Relaxed crystal structures

CaV2O(PO4)2 (Pnma), relaxed in r2SCAN+U:
{"group": "Pnma", "cell": {"a": 14.141, "b": 6.485, "c": 7.335}, "sites": [["Ca", "4c", 0.2192, 0.25, 0.1137], ["V", "4a", 0, 0, 0], ["V", "4c", 0.1189, 0.25, 0.6494], ["P", "4c", 0.3095, 0.25, 0.6143], ["P", "4c", 0.4314, 0.25, 0.1391], ["O", "4c", 0.0074, 0.25, 0.505], ["O", "4c", 0.0567, 0.25, 0.8775], ["O", "4c", 0.2357, 0.25, 0.4596], ["O", "4c", 0.2486, 0.25, 0.7883], ["O", "4c", 0.4816, 0.25, 0.3271], ["O", "8d", 0.1281, 0.5549, 0.1092], ["O", "8d", 0.1347, 0.5636, 0.6294]]}

PdZrF6 (R-3), relaxed in r2SCANh:
{"group": "R-3", "cell": {"a": 5.465, "c": 14.658}, "sites": [["Pd", "3a", 0, 0, 0], ["Zr", "3b", 0, 0, 0.5], ["F", "18f", 0.0122, 0.3945, 0.2463]]}

BaTi(PO4)2 (C2/m), relaxed in r2SCAN+U:
{"group": "C2/m", "cell": {"a": 8.283, "b": 5.206, "c": 7.749, "beta": 94.36}, "sites": [["Ba", "2a", 0, 0, 0], ["Ti", "2c", 0, 0, 0.5], ["P", "4i", 0.3659, 0, 0.7078], ["O", "4i", 0.2244, 0, 0.5686], ["O", "4i", 0.3157, 0, 0.8915], ["O", "8j", 0.0293, 0.259, 0.3199]]}

BaGe(PO4)2 (C2/m), relaxed in r2SCAN+U:
{"group": "C2/m", "cell": {"a": 7.978, "b": 5.091, "c": 7.736, "beta": 95.06}, "sites": [["Ba", "2a", 0, 0, 0], ["Ge", "2c", 0, 0, 0.5], ["P", "4i", 0.3694, 0, 0.696], ["O", "4i", 0.2292, 0, 0.5493], ["O", "4i", 0.3174, 0, 0.8794], ["O", "8j", 0.0188, 0.253, 0.3244]]}
